Relaxed point defects in Cu2Al2Si5Se10 (C2)

Each is one defect in a periodic cell, named by the atoms that it adds and removes. Nearby atoms may have rearranged, and its site needn't be the most stable one. Unless it was free, the lattice is the bulk crystal's, which may come from another functional.

One Cu vacancy (Al6Cu5Se30Si15, charge -1), relaxed in r2SCAN+rVV10:
56
Lattice="0 -10.6641 0 8.0532 0 8.0945 -8.0728 -5.332 8.1123" pbc="T T T"
Si -0.003 -10.629 0.015
Si 1.359 -9.292 1.469
Se -0.064 -2.759 2.572
Se -0.017 -7.928 2.7
Se -2.67 -5.299 2.748
Al 1.16 -1.363 4.023
Al -3.855 -12.021 4.094
Cu -1.351 -9.42 4.065
Al 1.462 -6.636 4.111
Cu 4.012 -4.08 4.055
Se -5.388 -10.724 5.439
Se -2.675 -7.914 5.421
Se -0.029 -5.299 5.371
Se 2.719 -2.576 5.422
Se 5.359 -0.04 5.443
Se -2.612 -2.782 5.502
Se 0.062 -10.583 5.585
Se 2.672 -8.081 5.585
Se -5.333 -5.275 5.586
Se 5.429 -5.259 5.563
Si -4.056 -9.284 6.635
Si 1.313 -3.966 6.611
Si -1.324 -12.043 6.705
Si 4.062 -6.672 6.746
Si -6.689 -6.694 6.759
Se -0.014 -2.731 8.043
Se -5.351 -13.435 8.149
Si -2.696 -10.628 8.077
Se -5.427 -8.103 8.069
Se -0.009 -8.067 8.14
Se 5.361 -8.05 8.054
Si 2.67 -5.267 8.097
Se 5.35 -2.741 8.154
Si -4.082 -12.019 9.447
Si 1.286 -6.679 9.448
Si 6.673 -1.376 9.472
Si -1.351 -9.296 9.551
Si 4.038 -3.98 9.59
Se -2.662 -13.412 10.606
Se -5.435 -10.612 10.639
Se 5.304 -10.586 10.623
Se 2.7 -8.072 10.602
Se -0.067 -5.259 10.641
Se 2.647 -13.245 10.788
Se 0 -10.713 10.762
Se -2.728 -7.936 10.792
Se -5.387 -5.396 10.787
Cu -4.04 -14.593 12.145
Al -1.498 -12 12.135
Cu 1.336 -9.262 12.145
Al 3.893 -6.637 12.099
Al -1.221 -6.666 12.178
Cu 1.342 -4.077 12.155
Se 0.014 -13.257 13.524
Se -0.045 -8.087 13.687
Si -1.363 -14.617 14.762

One Al vacancy (Al5Cu6Se30Si15, charge +1, atomic moments summing to 1.5 μB), relaxed in r2SCAN+rVV10:
56
Lattice="0 -10.6641 0 8.0532 0 8.0945 -8.0728 -5.332 8.1123" pbc="T T T"
Si 1.374 -9.319 1.477
Se 0.058 -2.731 2.506
Se -0.017 -7.967 2.722
Se -2.624 -5.375 2.655
Al -3.926 -12.001 4.021
Cu -1.316 -3.9 4.048
Cu -1.363 -9.447 4.096
Al 1.475 -6.69 4.105
Al 1.211 -1.334 4.062
Cu 4.139 -9.339 4.159
Se -2.677 -7.954 5.483
Se -0.03 -5.393 5.454
Se 5.37 -5.241 5.547
Se 2.706 -2.603 5.46
Se 0.047 -10.608 5.618
Se 2.69 -8.112 5.609
Se -5.173 -5.185 5.599
Se -2.742 -2.738 5.557
Se 5.365 -0.058 5.559
Si -4.133 -9.322 6.609
Si 1.302 -3.964 6.672
Si -1.335 -12.038 6.751
Si 4.046 -6.671 6.781
Se -5.728 -8.208 7.878
Si -2.746 -10.627 8.081
Se 5.42 -7.933 8.103
Se -0.098 -2.808 8.084
Se 5.419 -2.759 8.102
Se -5.399 -13.383 8.172
Se -0.039 -7.997 8.187
Si 2.634 -5.289 8.162
Si 6.687 -1.362 9.424
Si -4.08 -12.036 9.474
Si -1.443 -9.251 9.547
Si 4.074 -3.969 9.535
Si 1.3 -6.756 9.568
Se 5.328 -10.602 10.606
Se 2.828 -8.124 10.585
Se -2.676 -13.424 10.651
Se 2.626 -13.283 10.713
Se -5.422 -10.605 10.679
Se -2.836 -7.868 10.652
Se -0.06 -10.661 10.754
Se -5.346 -5.392 10.807
Se -0.036 -5.748 11.256
Al -1.495 -11.984 12.149
Cu -3.969 -9.312 12.062
Cu 1.347 -9.218 12.112
Al 3.948 -6.663 12.134
Cu 1.398 -4.067 12.162
Se -0.023 -7.491 12.999
Se 0.009 -13.248 13.525
Se 2.589 -10.736 13.476
Si 1.367 -6.56 14.7
Si -1.413 -14.576 14.774
Si -0.024 -15.923 16.18

One Al vacancy (Al5Cu6Se30Si15, charge -1, atomic moments summing to 1.4 μB), relaxed in r2SCAN+rVV10:
56
Lattice="0 -10.6641 0 8.0532 0 8.0945 -8.0728 -5.332 8.1123" pbc="T T T"
Si -0.003 -10.602 0.003
Si 1.374 -9.315 1.481
Se 0.027 -2.725 2.515
Se -0.01 -7.958 2.724
Se -2.677 -5.39 2.689
Al 1.226 -1.342 4.045
Al -3.959 -11.984 4.066
Cu -1.388 -9.432 4.067
Al 1.506 -6.686 4.094
Cu -1.336 -3.927 4.052
Se -2.681 -7.922 5.437
Se -0.006 -5.39 5.443
Se 2.736 -2.606 5.419
Se 5.419 -5.232 5.541
Se 5.45 -0.104 5.498
Se 0.031 -10.615 5.57
Se 2.721 -8.099 5.592
Se -5.336 -5.245 5.587
Se -2.749 -2.741 5.56
Si 1.334 -3.954 6.645
Si -1.332 -12.038 6.744
Si -4.077 -9.272 6.664
Si 4.094 -6.659 6.756
Se -5.455 -8.058 8.04
Si -2.698 -10.619 8.101
Se 0.06 -8.147 8.129
Se 5.436 -7.954 8.078
Si 2.66 -5.296 8.111
Se -0.072 -2.792 8.058
Se 5.393 -2.775 8.133
Se -5.367 -13.412 8.175
Si 6.655 -1.348 9.436
Si -4.072 -12.017 9.47
Si 1.22 -6.67 9.472
Si -1.39 -9.244 9.564
Si 4.04 -3.976 9.558
Se -2.651 -13.395 10.632
Se 5.276 -10.6 10.616
Se 2.709 -8.063 10.594
Se -5.422 -10.599 10.666
Se -2.694 -7.846 10.69
Se -0.171 -5.403 10.674
Se 2.615 -13.303 10.772
Se -0.004 -10.657 10.787
Se -5.338 -5.377 10.817
Cu -3.933 -9.322 12.048
Cu 1.28 -4.201 12.048
Al -1.453 -11.981 12.149
Al 3.845 -6.663 12.144
Cu 1.271 -9.109 12.226
Cu -3.9 -14.659 12.251
Se 0.027 -13.299 13.498
Se 2.603 -10.661 13.531
Se -0.18 -7.847 13.549
Si -1.406 -14.627 14.75
Si 1.284 -6.699 14.791

One Al vacancy (Al5Cu6Se30Si15, charge -3), relaxed in r2SCAN+rVV10:
56
Lattice="0 -10.6641 0 8.0532 0 8.0945 -8.0728 -5.332 8.1123" pbc="T T T"
Si 1.35 -9.327 1.444
Se 0.036 -2.73 2.498
Se -0.012 -7.951 2.698
Cu -1.34 -3.925 4.027
Al 1.23 -1.348 4.035
Al -3.929 -11.963 4.07
Cu -1.359 -9.423 4.052
Cu 4.083 -9.273 4.134
Al 1.5 -6.68 4.08
Se -2.664 -7.922 5.4
Se -0.023 -5.383 5.422
Se 2.721 -2.617 5.421
Se -5.395 -10.665 5.456
Se 5.406 -5.243 5.514
Se 0.051 -10.609 5.561
Se 2.665 -8.057 5.617
Se -5.334 -5.273 5.591
Se -2.724 -2.731 5.551
Si 1.325 -3.967 6.65
Si -1.32 -12.022 6.748
Si -4.028 -9.269 6.681
Si 4.098 -6.647 6.754
Si -2.669 -10.608 8.121
Se -5.288 -7.98 8.079
Se 5.424 -7.972 8.054
Si 2.66 -5.305 8.112
Se -0.09 -2.794 8.055
Se 5.39 -2.787 8.132
Se -5.351 -13.434 8.157
Se 0.022 -8.115 8.177
Si 6.67 -1.351 9.405
Si -4.072 -12.016 9.461
Si 1.206 -6.612 9.503
Si -1.41 -9.225 9.626
Si 4.01 -3.954 9.562
Se -2.678 -13.394 10.645
Se -5.471 -10.615 10.622
Se 5.312 -10.598 10.607
Se 2.684 -8.064 10.597
Se -0.12 -5.314 10.645
Se 2.635 -13.263 10.803
Se 0.012 -10.69 10.771
Se -2.694 -7.898 10.801
Se -5.358 -5.363 10.809
Se 5.35 -5.381 10.781
Al -1.434 -11.991 12.146
Cu -4.028 -9.382 12.071
Al 3.816 -6.674 12.136
Cu 1.288 -4.152 12.119
Cu 1.275 -9.168 12.211
Se 0.025 -13.274 13.533
Se -2.644 -5.413 13.517
Se -0.128 -7.959 13.656
Si -1.447 -14.674 14.691
Si 1.302 -6.776 14.792
Si -0.023 -15.961 16.155

One Al vacancy (Al5Cu6Se30Si15, charge -2, atomic moments summing to 0.7 μB), relaxed in r2SCAN+rVV10:
56
Lattice="0 -10.6641 0 8.0532 0 8.0945 -8.0728 -5.332 8.1123" pbc="T T T"
Si 1.361 -9.328 1.471
Se 0.032 -2.727 2.509
Se -0.016 -7.966 2.721
Cu -1.341 -3.927 4.039
Al 1.227 -1.343 4.044
Al -3.939 -11.972 4.06
Cu -1.382 -9.439 4.069
Al 1.5 -6.694 4.094
Se -2.674 -7.926 5.428
Se -0.018 -5.388 5.431
Se 2.723 -2.616 5.421
Se 5.409 -5.225 5.517
Se 5.419 -0.079 5.48
Se 0.035 -10.622 5.577
Se 2.694 -8.073 5.619
Se -5.328 -5.255 5.585
Se -2.742 -2.738 5.553
Si 1.328 -3.968 6.647
Si -4.058 -9.277 6.676
Si -1.338 -12.037 6.753
Si 4.103 -6.646 6.755
Si -2.69 -10.618 8.118
Se 0.04 -8.131 8.143
Se -5.405 -8.035 8.053
Se 5.462 -7.919 8.07
Si 2.663 -5.299 8.116
Se -0.089 -2.808 8.054
Se 5.4 -2.779 8.135
Se -5.356 -13.435 8.174
Si 6.669 -1.345 9.421
Si -4.069 -12.029 9.476
Si 1.223 -6.657 9.485
Si -1.407 -9.227 9.59
Si 4.027 -3.961 9.559
Se -2.648 -13.404 10.64
Se -5.454 -10.626 10.646
Se 5.293 -10.594 10.603
Se 2.72 -8.077 10.58
Se -2.744 -7.868 10.693
Se -0.123 -5.429 10.729
Se 2.625 -13.271 10.778
Se -0.003 -10.663 10.779
Se -5.345 -5.365 10.827
Se 5.361 -5.385 10.783
Cu -3.984 -9.352 12.047
Al -1.441 -11.984 12.15
Al 3.832 -6.676 12.139
Cu 1.294 -4.151 12.077
Cu 1.304 -9.139 12.22
Cu -3.945 -14.613 12.25
Se 0.033 -13.271 13.522
Se 2.632 -10.672 13.54
Se -0.137 -7.861 13.528
Si -1.431 -14.639 14.717
Si 1.293 -6.721 14.778
Si -0.027 -15.936 16.178

One Si vacancy (Al6Cu6Se30Si14, charge +2), loosely relaxed in r2SCAN+rVV10:
56
Lattice="0 -10.6641 0 8.0532 0 8.0945 -8.0728 -5.332 8.1123" pbc="T T T"
Si -1.353 -1.377 1.374
Si 1.355 -9.302 1.465
Se 2.613 -5.273 2.642
Se 0.048 -2.752 2.594
Se -0.064 -7.975 2.703
Se -2.596 -5.391 2.699
Se 2.687 -0.041 2.706
Al -3.915 -12.074 4.098
Cu -1.282 -9.476 4.116
Al 1.466 -6.785 4.097
Cu -1.407 -3.867 4.124
Al 1.137 -1.253 4.077
Cu 3.83 -4.093 4.39
Se -5.388 -10.723 5.444
Se -2.666 -7.915 5.396
Se 0.115 -5.304 5.474
Se 2.686 -8.193 5.6
Se 5.442 -5.373 5.618
Se -5.316 -5.253 5.56
Se 2.718 -2.281 5.637
Se 0.024 -10.516 5.727
Se -2.791 -2.88 5.69
Si 2.069 -4.365 6.118
Si -4.064 -9.255 6.61
Si 4.143 -6.863 6.813
Si -6.647 -6.701 6.757
Se -1.315 -12.092 7.045
Se 5.422 -8.208 8.109
Se -5.365 -8.07 8.076
Si 2.808 -5.405 8.108
Si -8.032 -5.322 8.113
Se 5.476 -2.792 8.143
Se -5.456 -13.328 8.171
Si -2.804 -10.546 8.157
Se -0.157 -7.995 8.174
Si 1.247 -6.676 9.431
Si -4.132 -12.016 9.502
Si 4.119 -3.994 9.547
Si -1.366 -9.296 9.631
Se -2.63 -13.409 10.533
Se 2.717 -8.057 10.537
Se -0.102 -5.244 10.593
Se 0.034 -10.746 10.716
Se 5.348 -10.659 10.704
Se 2.673 -2.671 10.749
Se -2.793 -8.073 10.986
Cu -3.967 -14.574 12.111
Al -1.447 -12.047 12.113
Cu 1.376 -9.273 12.089
Al 3.876 -6.66 12.101
Cu 1.305 -4.115 12.132
Al -1.194 -6.674 12.182
Se 0.054 -13.263 13.534
Se -2.678 -5.377 13.531
Se 0.022 -8.095 13.659
Si -1.307 -14.665 14.743

One Si vacancy (Al6Cu6Se30Si14, charge +4), loosely relaxed in r2SCAN+rVV10:
56
Lattice="0 -10.6641 0 8.0532 0 8.0945 -8.0728 -5.332 8.1123" pbc="T T T"
Si 2.108 -8.918 2.147
Si -1.767 -2.017 2.114
Se 0.346 -2.704 2.339
Se 0.089 -8.046 2.632
Cu -1.353 -3.676 3.8
Cu 3.885 -9.164 3.932
Al 1.367 -6.463 3.976
Al -4.006 -11.925 4.065
Cu -1.246 -9.452 4.09
Cu 4.049 -4.09 4.073
Al 1.302 -1.37 4.127
Se -0.175 -5.202 5.314
Se -2.572 -7.936 5.419
Se 5.125 -0.126 5.375
Se -2.728 -13.364 5.509
Se -5.429 -10.693 5.539
Se 2.526 -7.927 5.483
Se -5.416 -5.32 5.533
Se 2.755 -2.649 5.52
Se 0.143 -10.607 5.609
Se 5.421 -5.205 5.666
Si -1.266 -12.033 6.725
Si -3.92 -9.326 6.653
Si 3.963 -6.613 6.717
Si 1.237 -3.935 6.658
Se -5.407 -8.115 7.901
Se 5.109 -8.194 7.967
Si -2.572 -10.624 8.104
Se 0.073 -8.113 8.113
Si 2.563 -5.303 8.093
Se -0.068 -2.731 8.093
Se -5.164 -13.509 8.286
Se 5.353 -2.752 8.293
Si -3.975 -11.94 9.459
Si 1.261 -6.721 9.461
Si 3.91 -4 9.548
Si -1.245 -9.286 9.559
Se -0.137 -5.254 10.548
Se -5.389 -10.516 10.569
Se -2.571 -13.288 10.7
Se 5.437 -10.642 10.662
Se 2.7 -8.055 10.704
Se -2.755 -7.988 10.697
Se -5.212 -5.628 10.691
Se 5.415 -5.376 10.655
Se 2.574 -13.278 10.806
Se 0.141 -10.567 10.926
Al -1.33 -6.634 12.036
Al 4.011 -6.621 12.126
Cu 1.25 -4.145 12.115
Al -1.42 -11.846 12.222
Cu 1.298 -9 12.424
Se -0.049 -13.377 13.595
Se -0.394 -7.952 13.844
Si 1.738 -7.332 14.091
Si -1.984 -14.275 14.221

One Si vacancy (Al6Cu6Se30Si14, charge -2), loosely relaxed in r2SCAN+rVV10:
56
Lattice="0 -10.6641 0 8.0532 0 8.0945 -8.0728 -5.332 8.1123" pbc="T T T"
Se 0.096 -2.815 2.442
Se 0.046 -8.09 2.498
Se -2.822 -5.403 2.838
Cu -1.412 -9.42 3.935
Al -3.863 -11.91 3.978
Al 1.482 -6.788 3.963
Cu -1.32 -3.916 4.003
Al 1.212 -1.354 3.954
Se 5.291 -10.663 5.325
Se 0.005 -5.432 5.349
Se -5.336 -10.635 5.384
Se -2.687 -7.914 5.351
Se 2.698 -2.596 5.405
Se -2.711 -13.362 5.504
Se 0.021 -10.603 5.478
Se 2.635 -8.127 5.578
Se 5.365 -5.265 5.561
Se -5.559 -5.176 5.956
Si 1.351 -4.033 6.593
Si -1.278 -12.041 6.718
Si -4.012 -9.241 6.73
Si 4.08 -6.751 6.737
Se 5.413 -8.144 8.004
Se -0.036 -2.838 8
Se -5.232 -13.42 8.075
Si -2.635 -10.625 8.068
Si 2.689 -5.343 8.114
Se 5.422 -2.947 8.122
Se -5.185 -8.158 8.17
Se 0.017 -8.058 8.164
Si 6.831 -1.457 9.208
Si -6.635 -14.802 9.3
Si -4.06 -11.983 9.419
Si 1.274 -6.675 9.513
Si -1.344 -9.27 9.573
Si 4.019 -3.99 9.602
Se 5.427 -10.683 10.403
Se -2.63 -13.351 10.596
Se -5.454 -10.627 10.625
Se -5.323 -5.433 10.704
Se -0.04 -5.268 10.737
Se 2.634 -13.238 10.766
Se 2.651 -7.985 10.788
Se -2.71 -7.901 10.803
Se 0.013 -10.521 10.954
Cu -4.093 -14.536 12.056
Al -1.497 -11.949 12.146
Cu -4.065 -9.399 12.118
Cu 1.476 -4.121 12.229
Al -1.191 -6.745 12.288
Al 3.636 -6.519 12.447
Cu 1.201 -8.929 12.464
Se 0.016 -13.219 13.47
Se -0.111 -7.766 14.098
Si -1.326 -14.691 14.615
Si 0.232 -5.612 15.618

One Si vacancy (Al6Cu6Se30Si14, charge -4), loosely relaxed in r2SCAN+rVV10:
56
Lattice="0 -10.6641 0 8.0532 0 8.0945 -8.0728 -5.332 8.1123" pbc="T T T"
Si 1.38 -9.26 1.443
Si -1.387 -1.342 1.394
Se -0.037 -7.9 2.622
Se 0.027 -2.678 2.576
Cu 3.98 -9.232 4.011
Cu 4.006 -4.076 4.04
Cu -1.245 -9.466 4.051
Al 1.444 -6.666 4.072
Cu -1.457 -3.787 4.115
Al -3.827 -12.147 4.172
Al 1.116 -1.173 4.171
Se -2.668 -7.959 5.372
Se -0.031 -5.343 5.385
Se 2.679 -2.602 5.381
Se 5.351 -0.025 5.412
Se 2.622 -8.1 5.608
Se 5.415 -5.278 5.56
Se -5.321 -5.246 5.604
Se -2.754 -13.361 5.739
Se 0.084 -10.503 5.67
Si -3.974 -9.389 6.668
Si 1.279 -3.913 6.704
Si -6.666 -6.697 6.778
Si 4.051 -6.701 6.75
Si -2.481 -10.86 7.824
Se -5.372 -8.098 8.046
Se 5.359 -8.097 8.045
Si -8.06 -15.953 8.117
Se -5.344 -13.422 8.121
Si 2.655 -5.289 8.052
Se 0.077 -2.851 8.123
Se -0.031 -8.065 8.152
Se 5.388 -2.754 8.16
Si -4.009 -11.924 9.341
Si -1.49 -9.37 9.449
Si 1.242 -6.657 9.43
Si 3.984 -3.964 9.543
Se -2.691 -13.384 10.608
Se -5.432 -10.63 10.643
Se 2.667 -8.025 10.624
Se 2.643 -13.221 10.746
Se 5.303 -10.626 10.676
Se -5.388 -5.395 10.739
Se -0.079 -5.258 10.686
Se -0.046 -10.678 10.757
Se -2.737 -7.924 10.809
Se 5.36 -5.35 10.763
Al -1.504 -11.992 12.105
Cu 1.297 -9.251 12.144
Cu 1.373 -4.054 12.144
Al -1.228 -6.699 12.18
Al 3.892 -6.651 12.153
Se 0.008 -13.249 13.517
Se 2.668 -10.697 13.478
Se -0.054 -8.082 13.723
Si -1.356 -14.637 14.743

One Si vacancy (Al6Cu6Se30Si14, charge +1, atomic moments summing to 0.7 μB), relaxed in r2SCAN+rVV10:
56
Lattice="0 -10.6641 0 8.0532 0 8.0945 -8.0728 -5.332 8.1123" pbc="T T T"
Si 1.365 -9.292 1.447
Si -1.354 -1.369 1.43
Se -0.044 -7.929 2.648
Se -2.675 -10.683 2.72
Se -2.619 -5.426 2.659
Se 0.041 -2.714 2.676
Cu -1.185 -9.438 4.128
Al 1.472 -6.774 4.083
Cu -1.459 -3.897 4.12
Al 1.137 -1.138 4.096
Al -3.902 -12.173 4.152
Cu 3.841 -4.093 4.396
Se -5.376 -10.738 5.444
Se -2.66 -7.932 5.397
Se 0.105 -5.301 5.449
Se -5.355 -5.293 5.545
Se 2.697 -8.153 5.616
Se 5.47 -5.356 5.632
Se 2.712 -2.278 5.626
Se -2.941 -3.054 5.708
Se 0.241 -10.351 5.753
Si 2.057 -4.358 6.094
Si -4.064 -9.27 6.626
Si 4.155 -6.831 6.822
Si -6.681 -6.727 6.757
Se -1.387 -12.031 6.88
Si -2.767 -10.574 8.121
Se 5.409 -8.221 8.104
Se -5.39 -8.081 8.073
Si 2.794 -5.383 8.099
Si -8.042 -5.334 8.128
Se -5.424 -13.332 8.167
Se -0.17 -7.983 8.187
Se 5.478 -2.772 8.171
Si 1.25 -6.678 9.435
Si -4.093 -12.01 9.486
Si 4.102 -3.988 9.549
Si -1.379 -9.318 9.62
Se 2.695 -8.08 10.547
Se -2.632 -13.413 10.56
Se -0.102 -5.247 10.598
Se 2.653 -13.306 10.713
Se 0.032 -10.755 10.715
Se -5.427 -10.608 10.749
Se -5.359 -5.372 10.764
Se -2.797 -8.074 10.976
Cu -3.997 -14.573 12.121
Al -1.446 -12.041 12.117
Cu 1.362 -9.298 12.108
Al 3.88 -6.688 12.099
Cu 1.314 -4.094 12.116
Al -1.202 -6.685 12.175
Se 0.048 -13.269 13.541
Se -2.682 -5.379 13.525
Se -0.011 -8.117 13.66
Si -1.31 -14.679 14.751

One Si vacancy (Al6Cu6Se30Si14, charge +3, atomic moments summing to 0.6 μB), loosely relaxed in r2SCAN+rVV10:
56
Lattice="0 -10.6641 0 8.0532 0 8.0945 -8.0728 -5.332 8.1123" pbc="T T T"
Si -1.785 -2.014 2.117
Si 2.211 -8.887 2.243
Se 0.339 -2.679 2.341
Se 0.114 -8.077 2.616
Cu -1.368 -3.681 3.789
Cu 4.01 -9.038 4.033
Al 1.361 -6.49 3.957
Al -3.998 -11.927 4.066
Cu -1.246 -9.444 4.084
Cu 4.028 -4.089 4.055
Al 1.317 -1.35 4.114
Se -0.176 -5.214 5.294
Se -2.575 -7.932 5.41
Se 5.134 -0.244 5.44
Se -2.732 -13.369 5.516
Se -5.417 -10.693 5.542
Se 2.515 -7.914 5.509
Se -5.423 -5.312 5.522
Se 2.73 -2.665 5.514
Se 0.135 -10.612 5.606
Se 5.394 -5.197 5.653
Si -1.27 -12.035 6.723
Si -3.916 -9.318 6.656
Si 3.962 -6.608 6.75
Si 1.223 -3.955 6.651
Se 5.114 -8.196 7.918
Se -5.385 -8.085 7.907
Si -2.569 -10.625 8.101
Se 0.075 -8.114 8.121
Si 2.552 -5.295 8.102
Se -0.079 -2.746 8.087
Se -5.134 -13.547 8.308
Se 5.345 -2.745 8.288
Si -3.974 -11.951 9.447
Si 1.255 -6.715 9.472
Si 3.903 -3.992 9.549
Si -1.241 -9.299 9.563
Se -5.399 -10.53 10.552
Se 5.408 -5.384 10.64
Se -0.145 -5.272 10.579
Se -2.529 -13.265 10.686
Se 5.426 -10.632 10.662
Se 2.713 -8.052 10.687
Se -2.747 -8 10.692
Se -5.189 -5.648 10.713
Se 2.572 -13.272 10.813
Se 0.148 -10.563 10.931
Al -1.349 -6.651 12.072
Al 4.002 -6.616 12.121
Cu 1.23 -4.118 12.125
Al -1.385 -11.856 12.258
Cu 1.331 -8.998 12.41
Se -0.1 -13.405 13.608
Se -0.368 -7.99 13.844
Si -2.206 -14.18 13.987
Si 1.754 -7.335 14.084

One Si vacancy (Al6Cu6Se30Si14, charge -3, atomic moments summing to 0.6 μB), loosely relaxed in r2SCAN+rVV10:
56
Lattice="0 -10.6641 0 8.0532 0 8.0945 -8.0728 -5.332 8.1123" pbc="T T T"
Si -0.005 -10.651 0.017
Si -1.403 -1.346 1.421
Si 1.345 -9.292 1.477
Se -0.05 -7.897 2.648
Se 0.006 -2.67 2.636
Se 2.632 -0.068 2.706
Se -2.68 -5.258 2.782
Al 1.463 -6.618 4.036
Cu -1.208 -9.472 4.093
Al -3.849 -12.119 4.199
Al 1.058 -1.17 4.248
Cu -1.477 -3.654 4.259
Se -2.675 -7.934 5.376
Se -0.002 -5.308 5.389
Se 2.693 -2.597 5.356
Se 5.353 -0.058 5.388
Se 5.407 -5.276 5.523
Se 2.643 -8.061 5.557
Se -5.364 -5.258 5.594
Se 0 -10.505 5.792
Se -2.789 -13.237 5.893
Si -4.015 -9.37 6.595
Si 4.066 -6.699 6.737
Si 1.327 -3.901 6.717
Si -6.684 -6.721 6.768
Si -2.529 -10.86 7.755
Se -5.376 -8.12 8.038
Se 5.341 -8.131 8.021
Se -5.36 -13.507 8.131
Se 0.039 -8.074 8.106
Si 2.69 -5.287 8.063
Se 0.15 -2.825 8.147
Se 5.385 -2.741 8.171
Si -4.003 -12.026 9.306
Si -1.387 -9.395 9.39
Si 1.265 -6.653 9.42
Si 4 -3.95 9.568
Se -5.397 -10.646 10.546
Se -2.655 -13.428 10.573
Se 2.702 -8.017 10.601
Se -0.009 -10.715 10.727
Se 5.314 -10.614 10.719
Se -2.708 -7.987 10.718
Se -0.089 -5.27 10.65
Se 2.65 -13.222 10.784
Cu -4.06 -14.569 12.113
Al -1.501 -12.005 12.085
Cu -4.077 -9.417 12.101
Cu 1.287 -9.221 12.092
Al -1.233 -6.729 12.132
Cu 1.335 -4.064 12.128
Al 3.878 -6.636 12.153
Se -0.002 -13.257 13.515
Se 2.614 -10.682 13.455
Se -0.066 -8.099 13.7
Si -1.358 -14.665 14.727

One Se vacancy (Al6Cu6Se29Si15, charge +2), relaxed in r2SCAN+rVV10:
56
Lattice="0 -10.6641 0 8.0532 0 8.0945 -8.0728 -5.332 8.1123" pbc="T T T"
Si 1.412 -9.3 1.456
Se 0.01 -2.729 2.427
Se -0.072 -7.973 2.607
Cu -1.375 -9.461 4.014
Cu -1.371 -3.912 3.973
Al 1.17 -1.325 3.983
Al -3.917 -11.98 4.054
Al 1.353 -6.716 4.063
Cu 4.021 -4.346 4.402
Se -5.377 -10.663 5.422
Se -2.637 -7.921 5.379
Se -0.098 -5.356 5.434
Se 2.655 -2.586 5.435
Se -2.721 -2.728 5.543
Se 0.051 -10.581 5.552
Se 2.705 -8.006 5.622
Se -5.272 -5.339 5.609
Se 5.721 -5.332 5.799
Si 3.629 -6.023 6.19
Si -3.999 -9.285 6.625
Si -1.338 -11.991 6.718
Si 1.182 -3.873 6.662
Si -6.57 -6.801 6.83
Se -0.12 -13.35 8.084
Si -2.7 -10.615 8.087
Se -5.282 -8.135 8.125
Si -7.943 -5.367 8.1
Si 2.539 -5.156 8.087
Se 5.206 -2.632 8.127
Se -5.339 -13.389 8.162
Se -0.205 -7.94 8.169
Si 1.248 -6.686 9.425
Si 6.62 -1.333 9.394
Si -4.076 -11.999 9.468
Si -1.385 -9.311 9.591
Si 3.97 -3.933 9.563
Se 2.709 -8.075 10.506
Se -2.643 -13.393 10.619
Se 5.261 -10.576 10.559
Se 0.058 -10.691 10.718
Se 5.371 -5.384 10.656
Se -0.103 -5.315 10.717
Se -5.41 -10.626 10.758
Se -5.322 -5.368 10.813
Se 2.554 -13.382 10.934
Se -2.81 -8.138 11.012
Al -1.437 -11.971 12.076
Cu 1.355 -9.201 12.113
Al 3.909 -6.695 12.058
Cu -4.029 -14.522 12.173
Al -1.234 -6.798 12.233
Cu 1.151 -4.137 12.425
Se -2.591 -15.929 13.551
Se 0.107 -12.969 13.675
Se 0.01 -8.14 13.763
Si -0.602 -15.034 14.167

One Se vacancy (Al6Cu6Se29Si15, charge -2), loosely relaxed in r2SCAN+rVV10:
56
Lattice="0 -10.6641 0 8.0532 0 8.0945 -8.0728 -5.332 8.1123" pbc="T T T"
Si 1.338 -9.31 1.422
Se 0.022 -2.719 2.502
Se 0.001 -7.918 2.674
Al -3.896 -11.956 4.007
Cu -1.359 -9.402 4.011
Cu -1.344 -3.937 4.027
Al 1.22 -1.331 4.029
Cu 4.003 -9.25 4.051
Al 1.545 -6.729 4.141
Cu 4.051 -4.118 4.073
Se -2.666 -7.917 5.403
Se 0.003 -5.377 5.425
Se 2.71 -2.601 5.415
Se 5.346 -0.042 5.429
Se -2.732 -13.378 5.53
Se 0.026 -10.586 5.544
Se -5.337 -5.263 5.555
Se 5.397 -5.309 5.629
Se 2.689 -8.107 5.667
Si -4.043 -9.283 6.641
Si -1.333 -12.004 6.732
Si 1.331 -3.956 6.67
Si 6.481 -9.102 6.785
Si -6.706 -6.656 6.777
Si 4.291 -6.918 7.031
Se -5.39 -8.081 8.045
Si 2.704 -5.305 8.017
Se -0.072 -2.727 8.034
Si -2.706 -10.61 8.093
Se 0.008 -8.098 8.137
Se 5.394 -2.764 8.114
Se -5.345 -13.416 8.151
Si 1.296 -6.641 9.397
Si 6.681 -1.334 9.39
Si -4.077 -12.018 9.475
Si 4 -3.964 9.503
Si -1.345 -9.292 9.561
Se 5.308 -10.551 10.547
Se 2.717 -8.05 10.556
Se -0.075 -5.27 10.619
Se -2.663 -13.374 10.654
Se -5.441 -10.619 10.672
Se 5.366 -5.38 10.728
Se 2.65 -13.252 10.758
Se 0.002 -10.705 10.774
Se -2.727 -7.945 10.788
Se -5.374 -5.379 10.756
Cu 1.344 -9.214 12.117
Al 3.874 -6.658 12.107
Cu 1.304 -4.07 12.137
Al -1.475 -11.969 12.219
Al -1.251 -6.636 12.194
Se 0.008 -13.28 13.537
Se 2.67 -10.69 13.502
Se -0.031 -8.058 13.676
Si -0.068 -15.899 16.13
